Relaxed structures: C2/m NbAs2(001) on P63/mmc MoS2(0001)

5 cells of NbAs2(001) on 9 of MoS2(0001), with [150] along [11-20]; the film is strained by +1.7% and −3.1% in the plane and +0.6% along its normal. The learned potential PET-MAD placed the film on the substrate, for up to three pairs of terminations. DFT then relaxed up to 6 Å on each side of the interface, with the rest of the substrate held and the rest of the film rigid, and the same atoms of each slab alone.

The interface (40 As, 36 Mo, 20 Nb and 72 S atoms), relaxed in r2SCAN+rVV10:
168
Lattice="9.5243 0 0 -4.7622 8.2483 0 0 0 50.4" pbc="T T F"
S 1.586 0.918 7.296
S 4.761 0.918 7.296
S 7.936 0.918 7.296
S -0.001 3.667 7.296
S 3.174 3.667 7.296
S 6.348 3.667 7.296
S -1.589 6.417 7.296
S 1.586 6.417 7.296
S 4.761 6.417 7.296
Mo -0.002 1.833 8.851
Mo 3.173 1.833 8.851
Mo 6.347 1.833 8.851
Mo -1.59 4.583 8.851
Mo 1.585 4.583 8.851
Mo 4.76 4.583 8.851
Mo -3.177 7.332 8.851
Mo -0.002 7.332 8.851
Mo 3.173 7.332 8.851
S 1.585 0.918 10.407
S 4.76 0.918 10.407
S 7.935 0.918 10.407
S -0.002 3.668 10.407
S 3.173 3.668 10.407
S 6.348 3.668 10.407
S -1.589 6.417 10.407
S 1.585 6.417 10.407
S 4.76 6.417 10.407
S 0 1.833 13.457
S 3.175 1.833 13.457
S 6.349 1.833 13.457
S -1.587 4.582 13.457
S 1.587 4.582 13.457
S 4.762 4.582 13.457
S -3.175 7.332 13.457
S 0 7.332 13.457
S 3.175 7.332 13.457
Mo 1.587 0.916 15.012
Mo 4.762 0.916 15.012
Mo 7.937 0.916 15.012
Mo 0 3.666 15.012
Mo 3.175 3.666 15.012
Mo 6.349 3.666 15.012
Mo -1.587 6.415 15.012
Mo 1.587 6.415 15.012
Mo 4.762 6.415 15.012
S 0 1.833 16.568
S 3.175 1.833 16.568
S 6.349 1.833 16.568
S -1.587 4.582 16.568
S 1.587 4.582 16.568
S 4.762 4.582 16.568
S -3.175 7.332 16.568
S 0 7.332 16.568
S 3.175 7.332 16.568
S 1.587 0.916 19.658
S 4.762 0.916 19.658
S 7.937 0.916 19.658
S 0 3.666 19.658
S 3.175 3.666 19.658
S 6.349 3.666 19.658
S -1.587 6.415 19.658
S 1.587 6.415 19.658
S 4.762 6.415 19.658
Mo 0 1.833 21.214
Mo 3.175 1.833 21.214
Mo 6.349 1.833 21.214
Mo -1.587 4.582 21.214
Mo 1.587 4.582 21.214
Mo 4.762 4.582 21.214
Mo -3.175 7.332 21.214
Mo 0 7.332 21.214
Mo 3.175 7.332 21.214
S 1.587 0.916 22.769
S 4.762 0.916 22.769
S 7.937 0.916 22.769
S 0 3.666 22.769
S 3.175 3.666 22.769
S 6.349 3.666 22.769
S -1.587 6.415 22.769
S 1.587 6.415 22.769
S 4.762 6.415 22.769
S 6.302 1.765 25.817
S 4.715 4.547 25.827
S -3.199 7.331 25.843
S -0.01 7.287 25.826
S -0.011 1.781 25.868
S 3.148 1.823 25.887
S -1.596 4.528 25.851
S 1.556 4.533 25.852
S 3.202 7.315 25.864
Mo 6.288 3.607 27.349
Mo 1.569 0.897 27.427
Mo 4.734 0.855 27.4
Mo 7.909 0.912 27.413
Mo -0.012 3.599 27.424
Mo 3.146 3.67 27.428
Mo -1.612 6.388 27.372
Mo 1.587 6.378 27.372
Mo 4.801 6.352 27.397
S 6.249 1.821 28.943
S -1.645 4.529 28.971
S 4.816 4.483 29.041
S 1.525 4.591 28.978
S 0.003 7.227 28.959
S -3.146 7.319 28.96
S 3.193 7.305 28.961
S -0.031 1.746 29.052
S 3.205 1.876 29.067
Nb 1.628 0.993 31.059
Nb 4.634 2.738 31.18
Nb 0.745 6.055 31.166
Nb -2.133 4.39 31.349
Nb 3.566 7.676 31.335
As 4.12 0.144 31.807
As 0.317 3.462 31.824
As 7.018 1.784 31.895
As 3.173 5.086 31.853
As -3.514 6.709 31.87
As 2.796 2.408 33.133
As -0.022 0.792 33.268
As 5.648 4.068 33.317
As -0.971 5.751 33.27
As 1.819 7.362 33.274
Nb 5.257 1.483 33.891
Nb -1.391 3.13 33.902
Nb 1.449 4.77 33.895
Nb 4.299 6.414 33.914
Nb -2.369 8.087 33.875
As 7.122 1.539 35.797
As 0.473 3.197 35.804
As 3.302 4.83 35.804
As -3.341 6.5 35.794
As -0.506 8.149 35.791
As 1.691 1.074 36.163
As 4.548 2.724 36.163
As -2.119 4.373 36.163
As 0.738 6.023 36.163
As 3.596 7.673 36.163
Nb 3.549 1.137 38.053
Nb 6.407 2.786 38.053
Nb -0.26 4.436 38.053
Nb 2.597 6.085 38.053
Nb -4.07 7.735 38.053
As 6.009 0.178 38.635
As -0.658 1.828 38.635
As 2.199 3.478 38.635
As 5.056 5.127 38.635
As -1.611 6.777 38.635
As 1.871 0.747 40.191
As 4.728 2.396 40.191
As -1.939 4.046 40.191
As 0.918 5.696 40.191
As 3.776 7.345 40.191
Nb 7.182 1.444 40.716
Nb 0.515 3.094 40.716
Nb 3.372 4.744 40.716
Nb -3.295 6.393 40.716
Nb -0.438 8.043 40.716
As -0.511 1.575 42.744
As 2.346 3.225 42.744
As 5.203 4.875 42.744
As -1.464 6.524 42.744
As 1.394 8.174 42.744
As 3.863 0.598 43.206
As 6.721 2.248 43.206
As 0.054 3.897 43.206
As 2.911 5.547 43.206
As -3.756 7.197 43.206

The strained slab of C2/m NbAs2(001) alone (40 As and 20 Nb atoms), relaxed in r2SCAN+rVV10:
60
Lattice="9.5243 0 0 -4.7622 8.2483 0 0 0 25.6" pbc="T T F"
As 3.654 0.857 6.974
As 6.508 2.504 6.974
As -0.161 4.153 6.974
As 2.698 5.804 6.974
As -3.966 7.455 6.974
Nb 7.809 0.274 7.331
Nb 1.142 1.924 7.331
Nb 3.999 3.574 7.33
Nb -2.668 5.223 7.331
Nb 0.189 6.872 7.33
As -0.065 0.717 9.188
As 2.792 2.367 9.188
As 5.65 4.017 9.188
As -1.017 5.666 9.188
As 1.84 7.316 9.188
Nb 5.286 1.34 9.306
Nb -1.381 2.989 9.305
Nb 1.476 4.639 9.305
Nb 4.333 6.288 9.305
Nb -2.334 7.938 9.305
As 7.094 1.51 11.262
As 0.427 3.159 11.262
As 3.285 4.809 11.262
As -3.382 6.459 11.262
As -0.525 8.108 11.262
As 1.673 1.011 11.65
As 4.53 2.661 11.65
As -2.137 4.31 11.65
As 0.72 5.96 11.65
As 3.578 7.61 11.65
Nb 3.532 1.074 13.54
Nb 6.389 2.723 13.54
Nb -0.278 4.373 13.54
Nb 2.579 6.023 13.54
Nb -4.088 7.672 13.54
As 5.991 0.115 14.121
As -0.676 1.765 14.121
As 2.181 3.415 14.121
As 5.038 5.064 14.121
As -1.629 6.714 14.121
As 1.853 0.684 15.677
As 4.71 2.334 15.677
As -1.957 3.983 15.677
As 0.901 5.633 15.677
As 3.758 7.282 15.677
Nb 7.164 1.381 16.203
Nb 0.497 3.031 16.203
Nb 3.354 4.681 16.203
Nb -3.313 6.33 16.203
Nb -0.456 7.98 16.203
As -0.529 1.512 18.23
As 2.328 3.162 18.23
As 5.186 4.812 18.23
As -1.481 6.462 18.23
As 1.376 8.111 18.23
As 3.846 0.535 18.692
As 6.703 2.185 18.692
As 0.036 3.835 18.692
As 2.893 5.484 18.692
As -3.774 7.134 18.692

The interface (40 As, 36 Mo, 20 Nb and 72 S atoms), relaxed in r2SCAN+rVV10:
168
Lattice="9.5243 0 0 -4.7622 8.2483 0 0 0 50.4" pbc="T T F"
S 1.586 0.918 6.783
S 4.761 0.918 6.783
S 7.936 0.918 6.783
S -0.001 3.667 6.783
S 3.174 3.667 6.783
S 6.348 3.667 6.783
S -1.589 6.417 6.783
S 1.586 6.417 6.783
S 4.761 6.417 6.783
Mo -0.002 1.833 8.338
Mo 3.173 1.833 8.338
Mo 6.347 1.833 8.338
Mo -1.59 4.583 8.338
Mo 1.585 4.583 8.338
Mo 4.76 4.583 8.338
Mo -3.177 7.332 8.338
Mo -0.002 7.332 8.338
Mo 3.173 7.332 8.338
S 1.585 0.918 9.894
S 4.76 0.918 9.894
S 7.935 0.918 9.894
S -0.002 3.668 9.894
S 3.173 3.668 9.894
S 6.348 3.668 9.894
S -1.589 6.417 9.894
S 1.585 6.417 9.894
S 4.76 6.417 9.894
S 0 1.833 12.944
S 3.175 1.833 12.944
S 6.349 1.833 12.944
S -1.587 4.582 12.944
S 1.587 4.582 12.944
S 4.762 4.582 12.944
S -3.175 7.332 12.944
S 0 7.332 12.944
S 3.175 7.332 12.944
Mo 1.587 0.916 14.499
Mo 4.762 0.916 14.499
Mo 7.937 0.916 14.499
Mo 0 3.666 14.499
Mo 3.175 3.666 14.499
Mo 6.349 3.666 14.499
Mo -1.587 6.415 14.499
Mo 1.587 6.415 14.499
Mo 4.762 6.415 14.499
S 0 1.833 16.055
S 3.175 1.833 16.055
S 6.349 1.833 16.055
S -1.587 4.582 16.055
S 1.587 4.582 16.055
S 4.762 4.582 16.055
S -3.175 7.332 16.055
S 0 7.332 16.055
S 3.175 7.332 16.055
S 1.587 0.916 19.145
S 4.762 0.916 19.145
S 7.937 0.916 19.145
S 0 3.666 19.145
S 3.175 3.666 19.145
S 6.349 3.666 19.145
S -1.587 6.415 19.145
S 1.587 6.415 19.145
S 4.762 6.415 19.145
Mo 0 1.833 20.701
Mo 3.175 1.833 20.701
Mo 6.349 1.833 20.701
Mo -1.587 4.582 20.701
Mo 1.587 4.582 20.701
Mo 4.762 4.582 20.701
Mo -3.175 7.332 20.701
Mo 0 7.332 20.701
Mo 3.175 7.332 20.701
S 1.587 0.916 22.256
S 4.762 0.916 22.256
S 7.937 0.916 22.256
S 0 3.666 22.256
S 3.175 3.666 22.256
S 6.349 3.666 22.256
S -1.587 6.415 22.256
S 1.587 6.415 22.256
S 4.762 6.415 22.256
S -0.006 1.84 25.346
S 3.17 1.842 25.344
S 6.344 1.836 25.344
S -1.593 4.586 25.339
S 1.582 4.59 25.342
S 4.754 4.59 25.338
S -3.184 7.344 25.339
S -0.011 7.338 25.339
S 3.164 7.345 25.343
Mo 1.583 0.925 26.901
Mo 4.757 0.923 26.898
Mo 7.93 0.925 26.906
Mo -0.003 3.675 26.898
Mo 3.168 3.675 26.9
Mo 6.343 3.67 26.894
Mo -1.602 6.42 26.893
Mo 1.577 6.422 26.896
Mo 4.754 6.429 26.892
S -1.594 4.586 28.448
S 4.761 4.595 28.433
S -0.019 7.332 28.442
S -0.002 1.844 28.454
S 3.174 1.84 28.456
S 6.341 1.843 28.468
S 1.582 4.597 28.464
S -3.186 7.342 28.459
S 3.166 7.337 28.458
As 8.697 0.533 31.51
As 2.023 2.204 31.512
As -1.788 5.527 31.52
As 1.115 7.151 31.522
As 4.862 3.858 31.551
Nb 1.39 0.021 32.944
Nb 0.443 4.979 32.945
Nb 4.246 1.672 32.961
Nb 7.097 3.328 32.951
Nb 3.301 6.616 32.962
As 6.713 0.699 33.509
As 0.045 2.35 33.487
As 2.9 3.996 33.522
As 5.766 5.648 33.523
As -0.908 7.294 33.504
As 2.545 1.299 35.016
As 5.409 2.95 35.021
As -1.261 4.6 35.012
As 1.593 6.248 35.021
As 4.456 7.901 35.019
Nb 5.002 0.344 35.657
Nb 7.862 1.996 35.655
Nb 1.19 3.644 35.656
Nb 4.053 5.295 35.661
Nb -2.616 6.946 35.659
As 6.88 0.387 37.543
As 0.213 2.037 37.543
As 3.071 3.687 37.543
As 5.928 5.336 37.543
As -0.739 6.986 37.543
As 4.282 1.623 37.901
As 7.14 3.273 37.901
As 0.473 4.922 37.901
As 3.33 6.572 37.901
As -3.337 8.222 37.901
Nb 3.294 0.027 39.78
Nb 6.151 1.677 39.78
Nb -0.516 3.326 39.78
Nb 2.341 4.976 39.78
Nb 5.199 6.626 39.78
As 8.612 0.719 40.38
As 1.945 2.369 40.38
As 4.802 4.018 40.38
As -1.865 5.668 40.38
As 0.992 7.318 40.38
As 4.479 1.271 41.937
As 7.337 2.92 41.937
As 0.67 4.57 41.937
As 3.527 6.22 41.937
As -3.14 7.869 41.937
Nb 6.941 0.31 42.472
Nb 0.274 1.96 42.472
Nb 3.131 3.609 42.472
Nb 5.989 5.259 42.472
Nb -0.678 6.908 42.472
As 2.438 1.516 43.936
As 5.295 3.165 43.936
As -1.372 4.815 43.936
As 1.485 6.465 43.936
As 4.343 8.114 43.936

The strained slab of C2/m NbAs2(001) alone (40 As and 20 Nb atoms), relaxed in r2SCAN+rVV10:
60
Lattice="9.5243 0 0 -4.7622 8.2483 0 0 0 25.92" pbc="T T F"
As 8.683 0.6 6.881
As 2 2.256 6.884
As 4.875 3.886 6.874
As -1.806 5.572 6.887
As 1.054 7.202 6.885
Nb 1.355 0.093 8.329
Nb 4.214 1.75 8.323
Nb 7.067 3.402 8.325
Nb 0.408 5.049 8.33
Nb 3.261 6.7 8.327
As 0.01 2.424 8.849
As 6.677 0.775 8.866
As 2.87 4.072 8.862
As 5.725 5.72 8.866
As -0.941 7.371 8.854
As 2.518 1.368 10.388
As 5.375 3.018 10.388
As -1.292 4.668 10.389
As 1.567 6.318 10.39
As 4.422 7.966 10.391
Nb 4.973 0.414 11.021
Nb 7.83 2.062 11.021
Nb 1.164 3.712 11.019
Nb 4.02 5.361 11.022
Nb -2.647 7.011 11.021
As 6.849 0.456 12.907
As 0.182 2.105 12.907
As 3.04 3.755 12.907
As 5.897 5.404 12.907
As -0.77 7.054 12.907
As 1.394 0.042 13.265
As 4.252 1.691 13.265
As 7.109 3.341 13.265
As 0.442 4.99 13.265
As 3.299 6.64 13.265
Nb 3.263 0.095 15.145
Nb 6.12 1.745 15.145
Nb -0.547 3.394 15.145
Nb 2.311 5.044 15.145
Nb 5.168 6.694 15.145
As 8.581 0.787 15.745
As 1.914 2.437 15.745
As 4.771 4.086 15.745
As -1.896 5.736 15.745
As 0.961 7.386 15.745
As 4.449 1.339 17.302
As 7.306 2.989 17.302
As 0.639 4.638 17.302
As 3.496 6.288 17.302
As -3.171 7.938 17.302
Nb 6.91 0.378 17.836
Nb 0.243 2.028 17.836
Nb 3.1 3.677 17.836
Nb 5.958 5.327 17.836
Nb -0.709 6.977 17.836
As 2.407 1.584 19.3
As 5.264 3.233 19.3
As -1.403 4.883 19.3
As 1.454 6.533 19.3
As 4.312 8.182 19.3

The interface (40 As, 36 Mo, 20 Nb and 72 S atoms), relaxed in r2SCAN+rVV10:
168
Lattice="9.5243 0 0 -4.7622 8.2483 0 0 0 50.4" pbc="T T F"
S 1.586 0.918 6.863
S 4.761 0.918 6.863
S 7.936 0.918 6.863
S -0.001 3.667 6.863
S 3.174 3.667 6.863
S 6.348 3.667 6.863
S -1.589 6.417 6.863
S 1.586 6.417 6.863
S 4.761 6.417 6.863
Mo -0.002 1.833 8.418
Mo 3.173 1.833 8.418
Mo 6.347 1.833 8.418
Mo -1.59 4.583 8.418
Mo 1.585 4.583 8.418
Mo 4.76 4.583 8.418
Mo -3.177 7.332 8.418
Mo -0.002 7.332 8.418
Mo 3.173 7.332 8.418
S 1.585 0.918 9.974
S 4.76 0.918 9.974
S 7.935 0.918 9.974
S -0.002 3.668 9.974
S 3.173 3.668 9.974
S 6.348 3.668 9.974
S -1.589 6.417 9.974
S 1.585 6.417 9.974
S 4.76 6.417 9.974
S 0 1.833 13.024
S 3.175 1.833 13.024
S 6.349 1.833 13.024
S -1.587 4.582 13.024
S 1.587 4.582 13.024
S 4.762 4.582 13.024
S -3.175 7.332 13.024
S 0 7.332 13.024
S 3.175 7.332 13.024
Mo 1.587 0.916 14.58
Mo 4.762 0.916 14.58
Mo 7.937 0.916 14.58
Mo 0 3.666 14.58
Mo 3.175 3.666 14.58
Mo 6.349 3.666 14.58
Mo -1.587 6.415 14.58
Mo 1.587 6.415 14.58
Mo 4.762 6.415 14.58
S 0 1.833 16.135
S 3.175 1.833 16.135
S 6.349 1.833 16.135
S -1.587 4.582 16.135
S 1.587 4.582 16.135
S 4.762 4.582 16.135
S -3.175 7.332 16.135
S 0 7.332 16.135
S 3.175 7.332 16.135
S 1.587 0.916 19.225
S 4.762 0.916 19.225
S 7.937 0.916 19.225
S 0 3.666 19.225
S 3.175 3.666 19.225
S 6.349 3.666 19.225
S -1.587 6.415 19.225
S 1.587 6.415 19.225
S 4.762 6.415 19.225
Mo 0 1.833 20.781
Mo 3.175 1.833 20.781
Mo 6.349 1.833 20.781
Mo -1.587 4.582 20.781
Mo 1.587 4.582 20.781
Mo 4.762 4.582 20.781
Mo -3.175 7.332 20.781
Mo 0 7.332 20.781
Mo 3.175 7.332 20.781
S 1.587 0.916 22.336
S 4.762 0.916 22.336
S 7.937 0.916 22.336
S 0 3.666 22.336
S 3.175 3.666 22.336
S 6.349 3.666 22.336
S -1.587 6.415 22.336
S 1.587 6.415 22.336
S 4.762 6.415 22.336
S 0.001 1.827 25.432
S 3.176 1.823 25.434
S 6.351 1.828 25.437
S -1.583 4.574 25.438
S 1.594 4.574 25.435
S 4.768 4.567 25.435
S -3.169 7.321 25.431
S 0.004 7.325 25.435
S 3.177 7.323 25.429
Mo 1.585 0.904 26.986
Mo 4.765 0.909 26.99
Mo 7.938 0.91 26.987
Mo 0.007 3.659 26.989
Mo 3.178 3.655 26.992
Mo 6.355 3.657 26.996
Mo -1.583 6.408 26.991
Mo 1.591 6.406 26.988
Mo 4.769 6.403 26.981
S 0 1.827 28.54
S 3.168 1.815 28.539
S -1.576 4.575 28.545
S 4.765 4.575 28.545
S -3.175 7.321 28.547
S 0.004 7.328 28.543
S 3.185 7.32 28.524
S 6.352 1.823 28.557
S 1.595 4.575 28.552
As 0.957 0.937 31.81
As 3.826 2.683 31.798
As 6.602 4.28 31.792
As 0.015 5.919 31.805
As 2.819 7.584 31.825
As 5.28 0.031 32.341
As 8.178 1.664 32.315
As 1.507 3.283 32.288
As -2.291 6.587 32.291
As 4.326 5.025 32.375
Nb 7.18 0.08 34.277
Nb 0.527 1.711 34.265
Nb 3.374 3.375 34.272
Nb 6.235 5.02 34.271
Nb -0.431 6.662 34.269
As 2.973 0.746 34.828
As 5.822 2.406 34.825
As -0.838 4.042 34.825
As 2.015 5.702 34.829
As 4.873 7.348 34.829
As 8.33 1.387 36.356
As 1.659 3.034 36.353
As 4.517 4.685 36.359
As -2.15 6.335 36.354
As 0.705 7.983 36.359
Nb 1.249 0.427 36.925
Nb 4.107 2.076 36.925
Nb 6.964 3.726 36.925
Nb 0.297 5.376 36.925
Nb 3.154 7.025 36.925
As 3.106 0.492 38.817
As 5.964 2.142 38.817
As -0.703 3.791 38.817
As 2.154 5.441 38.817
As 5.011 7.091 38.817
As 7.199 0.006 39.198
As 0.532 1.656 39.198
As 3.389 3.306 39.198
As 6.246 4.955 39.198
As -0.421 6.605 39.198
Nb 9.028 0.139 41.153
Nb 2.361 1.789 41.153
Nb 5.218 3.439 41.153
Nb -1.449 5.088 41.153
Nb 1.408 6.738 41.153
As 4.861 0.759 41.313
As 7.718 2.409 41.313
As 1.051 4.059 41.313
As 3.908 5.708 41.313
As -2.758 7.358 41.313
Nb 6.426 1.355 43.218
Nb -0.241 3.005 43.218
Nb 2.616 4.654 43.218
Nb 5.474 6.304 43.218
Nb -1.194 7.954 43.218
As 1.036 0.756 43.553
As 3.894 2.406 43.553
As 6.751 4.055 43.553
As 0.084 5.705 43.553
As 2.941 7.355 43.553

The strained slab of C2/m NbAs2(001) alone (40 As and 20 Nb atoms), relaxed in r2SCAN+rVV10:
60
Lattice="9.5243 0 0 -4.7622 8.2483 0 0 0 25.6" pbc="T T F"
As 0.944 0.993 6.916
As 3.802 2.643 6.916
As 6.659 4.293 6.916
As -0.008 5.943 6.916
As 2.849 7.592 6.916
As 5.312 0.024 7.458
As 8.169 1.673 7.458
As 1.503 3.323 7.458
As 4.36 4.972 7.458
As -2.307 6.622 7.458
Nb 7.2 0.064 9.392
Nb 0.533 1.713 9.391
Nb 3.39 3.363 9.391
Nb 6.248 5.013 9.391
Nb -0.419 6.662 9.391
As 2.982 0.745 9.957
As 5.839 2.395 9.957
As -0.828 4.045 9.957
As 2.03 5.694 9.957
As 4.887 7.344 9.957
As 8.343 1.372 11.482
As 1.676 3.022 11.482
As 4.534 4.671 11.482
As -2.133 6.321 11.482
As 0.724 7.97 11.482
Nb 1.264 0.418 12.053
Nb 4.121 2.068 12.053
Nb 6.979 3.717 12.053
Nb 0.312 5.367 12.053
Nb 3.169 7.017 12.053
As 3.121 0.483 13.945
As 5.978 2.133 13.945
As -0.689 3.783 13.945
As 2.169 5.432 13.945
As 5.026 7.082 13.945
As 0.547 1.647 14.326
As 3.404 3.297 14.326
As 6.261 4.947 14.326
As -0.406 6.596 14.326
As 2.451 8.246 14.326
Nb 9.042 0.131 16.281
Nb 2.375 1.78 16.281
Nb 5.233 3.43 16.281
Nb -1.434 5.08 16.281
Nb 1.423 6.729 16.281
As 4.876 0.751 16.441
As 7.733 2.4 16.441
As 1.066 4.05 16.441
As 3.923 5.699 16.441
As -2.744 7.349 16.441
Nb 6.441 1.346 18.346
Nb -0.226 2.996 18.346
Nb 2.631 4.646 18.346
Nb 5.488 6.295 18.346
Nb -1.179 7.945 18.346
As 1.051 0.747 18.68
As 3.908 2.397 18.68
As 6.766 4.047 18.68
As 0.099 5.696 18.68
As 2.956 7.346 18.68
